Relaxed surfaces of Ca2BeZn3P4 (C2/m)

Miller indices refer to the conventional cell with roughly a = 13.7 Å, b = 7.9 Å, c = 6.8 Å, beta = 90.0°. A slab's termination, or an adsorbate's site, needn't be the most stable one. Unless it was free, the lattice is the bulk crystal's, which may come from another functional.

A (001) slab (4 Be, 8 Ca, 16 P and 12 Zn atoms), relaxed in r2SCAN:
40
Lattice="7.8964 0 0 3.9482 6.8394 0 0 0 26.8776" pbc="T T F"
Zn 1.973 2.281 7.779
Zn 5.923 2.281 7.779
Be 3.948 5.696 7.843
Zn 7.896 5.698 7.794
P 7.896 1.033 8.082
P 5.828 4.608 8.113
P 9.964 4.608 8.113
P 3.948 1.144 8.187
Ca 7.896 3.419 10.012
Ca 3.948 3.426 10.104
Ca 5.906 6.836 10.063
Ca 9.887 6.836 10.063
P 7.896 5.696 11.823
P 1.885 2.237 11.861
P 6.011 2.237 11.861
P 3.948 5.797 11.969
Zn 3.948 1.148 12.531
Zn 5.92 4.559 12.542
Zn 9.873 4.559 12.542
Be 7.896 1.136 12.601
Zn 1.971 2.295 14.336
Zn 5.925 2.295 14.336
Be 3.948 5.718 14.277
Zn 7.896 5.706 14.346
P 7.896 1.057 14.909
P 5.833 4.617 15.017
P 9.959 4.617 15.017
P 3.948 1.158 15.055
Ca 1.957 0.019 16.815
Ca 5.939 0.019 16.815
Ca 7.896 3.429 16.773
Ca 3.948 3.435 16.866
P 7.896 5.71 18.691
P 1.88 2.246 18.764
P 6.016 2.246 18.764
P 3.948 5.821 18.796
Be 7.896 1.158 19.034
Zn 3.948 1.157 19.084
Zn 5.921 4.574 19.098
Zn 9.871 4.574 19.098

A (22-1) slab (8 Be, 16 Ca, 32 P and 24 Zn atoms), relaxed in r2SCAN:
80
Lattice="7.8971 0 0 -3.922 15.1632 0 0 0 26.0038" pbc="T T F"
Zn 4.949 2.514 7.981
P 4.954 8.849 8.032
Zn -0.959 10.054 7.969
Zn 2.98 10.057 7.996
P 2.879 1.4 8.137
Be 0.973 2.518 8.124
P 6.997 1.429 8.187
P 1.012 8.852 8.344
Ca -0.958 6.802 8.423
Ca 2.979 6.756 8.393
Ca -2.937 14.43 8.397
P -0.951 12.337 8.492
Ca 1.014 14.466 8.456
P 0.9 4.583 8.564
P 2.977 12.326 8.551
P 5.042 4.711 8.652
Be 6.931 3.617 9.395
Zn 2.96 3.676 9.413
Zn -2.916 11.326 9.414
Zn 0.992 11.274 9.427
Zn 4.952 8.537 10.457
Zn 6.906 0.945 10.554
Zn 2.97 0.954 10.552
Be 0.995 8.558 10.601
P 2.903 7.426 11.196
P -2.936 14.944 11.244
P -0.903 7.513 11.25
Ca 0.984 5.27 11.444
P 1.02 14.938 11.352
Ca 4.955 5.31 11.493
Ca -0.947 12.849 11.474
Ca 2.981 12.808 11.479
P 6.915 3.179 11.621
P 2.974 3.169 11.738
P 0.92 10.604 11.711
P 5.054 10.675 11.724
Zn 0.985 2.025 12.423
Zn 4.956 2.016 12.417
Be -0.956 9.541 12.361
Zn 2.988 9.59 12.386
Zn -0.982 6.965 13.587
Zn 2.988 6.957 13.581
Zn -2.936 14.555 13.618
Be 1.008 14.603 13.642
P 0.999 5.812 14.265
P -0.868 13.54 14.293
P 2.895 13.469 14.28
P 4.955 5.802 14.383
Ca 6.916 3.672 14.511
Ca -2.93 11.337 14.525
Ca 0.999 11.296 14.53
Ca 2.99 3.711 14.559
P -0.969 9.206 14.652
P 4.876 1.468 14.753
P 1.071 1.555 14.808
P 2.987 9.2 14.759
Be 2.979 0.423 15.403
Zn 4.964 8.037 15.45
Zn 6.919 0.444 15.546
Zn 1.004 8.027 15.451
Zn 1.013 5.305 16.59
Be 4.94 5.364 16.609
Zn 2.967 12.819 16.589
Zn -0.941 12.871 16.576
P -1.069 4.271 17.351
P 3.074 4.398 17.439
Ca -0.963 9.679 17.547
P -2.926 11.818 17.453
P 1.003 11.807 17.512
Ca 0.995 2.225 17.611
Ca 4.932 2.179 17.581
Ca 2.989 9.715 17.606
P 2.961 0.13 17.66
P 4.874 7.552 17.817
Be 3.001 6.463 17.879
P 1.095 7.581 17.867
P 6.917 0.132 17.972
Zn -0.975 6.467 18.023
Zn -2.928 14.088 18.008
Zn 1.01 14.09 18.034

A (11-1) slab (6 Be, 12 Ca, 24 P and 18 Zn atoms), relaxed in r2SCAN:
60
Lattice="7.8971 0 0 -3.9349 9.6233 0 0 0 28.144" pbc="T T F"
P 6.918 1.624 7.542
P 2.957 1.575 7.564
Zn 0.969 0.501 8.004
Zn 4.958 0.526 8.045
Ca 0.993 3.61 8.026
Ca 4.93 3.601 7.955
P -1.075 5.762 8.439
P 3.052 5.782 8.52
Zn 0.991 6.831 8.596
Be 4.932 6.793 8.766
P -3.05 8.605 9.892
P 1.099 8.698 9.994
Be 2.98 7.407 10.306
Ca 2.963 1.211 10.436
Zn -0.98 7.484 10.358
Ca 6.922 1.244 10.453
Zn -0.972 4.583 10.588
Zn 2.953 4.569 10.605
P 4.94 3.293 10.907
P 0.992 3.241 11.022
P 2.965 6.39 12.328
P -0.97 6.355 12.438
Zn 0.998 5.025 12.714
Zn 4.945 5.031 12.709
Ca -2.961 8.418 12.863
Ca 1.004 8.446 12.918
Zn 4.938 2.162 13.02
Be 0.981 2.198 13.079
P 2.879 0.909 13.308
P 6.995 0.973 13.374
P 0.915 3.785 14.77
P 5.032 3.849 14.836
Be -0.968 2.56 15.065
Zn 2.972 2.596 15.124
Ca 2.971 5.935 15.226
Ca -0.961 5.964 15.281
Zn -0.97 9.35 15.435
Zn 2.977 9.356 15.43
P -2.952 8.026 15.706
P 1.01 7.991 15.816
P 6.918 1.517 17.122
P 2.97 1.465 17.237
Zn 4.957 0.189 17.539
Zn 0.984 0.176 17.556
Ca 0.988 3.514 17.691
Ca 4.947 3.548 17.708
Zn 4.955 6.898 17.786
Be 0.996 6.974 17.838
P 2.876 5.684 18.15
P -0.872 5.777 18.252
Be -0.957 7.588 19.378
Zn 2.984 7.551 19.548
P 0.924 8.6 19.624
P -2.847 8.619 19.705
Ca 6.917 1.148 20.118
Zn 2.952 4.232 20.099
Zn -0.956 4.258 20.14
Ca 2.98 1.157 20.189
P 0.992 3.134 20.602
P 4.953 3.183 20.58

A (001) slab with CO added as an adsorbate (4 Be, 1 C, 8 Ca, 1 O, 16 P and 12 Zn atoms), relaxed in r2SCAN with the first 28 atoms held:
42
Lattice="7.8964 0 0 3.9482 6.8394 0 0 0 26.8776" pbc="T T F"
Zn 1.973 2.281 6.529
Zn 5.923 2.281 6.529
Zn 7.896 5.698 6.544
Be 3.948 5.696 6.593
P 7.896 1.033 6.832
P 3.948 1.144 6.937
P 5.828 4.608 6.863
P 9.964 4.608 6.863
Ca 7.896 3.419 8.762
Ca 5.906 6.836 8.813
Ca 9.887 6.836 8.813
Ca 3.948 3.426 8.854
P 1.885 2.237 10.611
P 6.011 2.237 10.611
P 7.896 5.696 10.573
P 3.948 5.797 10.719
Zn 3.948 1.148 11.281
Zn 5.92 4.559 11.292
Zn 9.873 4.559 11.292
Be 7.896 1.136 11.351
Be 3.948 5.718 13.027
Zn 1.971 2.295 13.086
Zn 5.925 2.295 13.086
Zn 7.896 5.706 13.096
P 7.896 1.057 13.659
P 3.948 1.158 13.805
P 5.833 4.617 13.767
P 9.959 4.617 13.767
Ca 7.897 3.416 15.536
Ca 1.946 0.024 15.578
Ca 5.951 0.024 15.578
Ca 3.948 3.435 15.581
P 1.909 2.262 17.47
P 5.988 2.262 17.471
P 7.897 5.711 17.484
P 3.948 5.785 17.502
Zn 3.949 1.164 17.837
Be 7.896 1.158 17.942
Zn 5.916 4.569 17.854
Zn 9.877 4.569 17.853
C 7.903 1.165 19.674
O 7.909 1.168 20.806

A (001) slab with CO added as an adsorbate (4 Be, 1 C, 8 Ca, 1 O, 16 P and 12 Zn atoms), relaxed in r2SCAN with the first 28 atoms held:
42
Lattice="7.8964 0 0 3.9482 6.8394 0 0 0 26.8776" pbc="T T F"
Zn 1.973 2.281 6.529
Zn 5.923 2.281 6.529
Zn 7.896 5.698 6.544
Be 3.948 5.696 6.593
P 7.896 1.033 6.832
P 3.948 1.144 6.937
P 5.828 4.608 6.863
P 9.964 4.608 6.863
Ca 7.896 3.419 8.762
Ca 5.906 6.836 8.813
Ca 9.887 6.836 8.813
Ca 3.948 3.426 8.854
P 1.885 2.237 10.611
P 6.011 2.237 10.611
P 7.896 5.696 10.573
P 3.948 5.797 10.719
Zn 3.948 1.148 11.281
Zn 5.92 4.559 11.292
Zn 9.873 4.559 11.292
Be 7.896 1.136 11.351
Be 3.948 5.718 13.027
Zn 1.971 2.295 13.086
Zn 5.925 2.295 13.086
Zn 7.896 5.706 13.096
P 7.896 1.057 13.659
P 3.948 1.158 13.805
P 5.833 4.617 13.767
P 9.959 4.617 13.767
Ca 7.897 3.431 15.494
Ca 1.973 0.027 15.575
Ca 5.924 0.027 15.575
Ca 3.948 3.411 15.626
P 7.896 5.708 17.416
P 1.87 2.255 17.485
P 6.026 2.255 17.485
P 3.948 5.824 17.573
Be 7.896 1.17 17.773
Zn 5.925 4.574 17.837
Zn 9.867 4.574 17.837
Zn 3.95 1.16 17.99
C 3.929 1.055 20.079
O 3.903 0.915 21.198

A (001) slab with CO added as an adsorbate (4 Be, 1 C, 8 Ca, 1 O, 16 P and 12 Zn atoms), relaxed in r2SCAN with the first 28 atoms held:
42
Lattice="7.8964 0 0 3.9482 6.8394 0 0 0 26.8776" pbc="T T F"
Zn 1.973 2.281 6.529
Zn 5.923 2.281 6.529
Zn 7.896 5.698 6.544
Be 3.948 5.696 6.593
P 7.896 1.033 6.832
P 3.948 1.144 6.937
P 5.828 4.608 6.863
P 9.964 4.608 6.863
Ca 7.896 3.419 8.762
Ca 5.906 6.836 8.813
Ca 9.887 6.836 8.813
Ca 3.948 3.426 8.854
P 1.885 2.237 10.611
P 6.011 2.237 10.611
P 7.896 5.696 10.573
P 3.948 5.797 10.719
Zn 3.948 1.148 11.281
Zn 5.92 4.559 11.292
Zn 9.873 4.559 11.292
Be 7.896 1.136 11.351
Be 3.948 5.718 13.027
Zn 1.971 2.295 13.086
Zn 5.925 2.295 13.086
Zn 7.896 5.706 13.096
P 7.896 1.057 13.659
P 3.948 1.158 13.805
P 5.833 4.617 13.767
P 9.959 4.617 13.767
Ca 1.96 0.02 15.539
Ca 7.911 3.436 15.533
Ca 5.939 0.002 15.576
Ca 3.928 3.448 15.627
P 7.895 5.712 17.415
P 1.882 2.236 17.486
P 6.018 2.245 17.542
P 3.959 5.825 17.516
Zn 3.944 1.154 17.822
Be 7.907 1.155 17.775
Zn 5.924 4.578 17.838
Zn 9.867 4.559 18.008
C 9.837 4.878 20.078
O 9.805 5.291 21.128
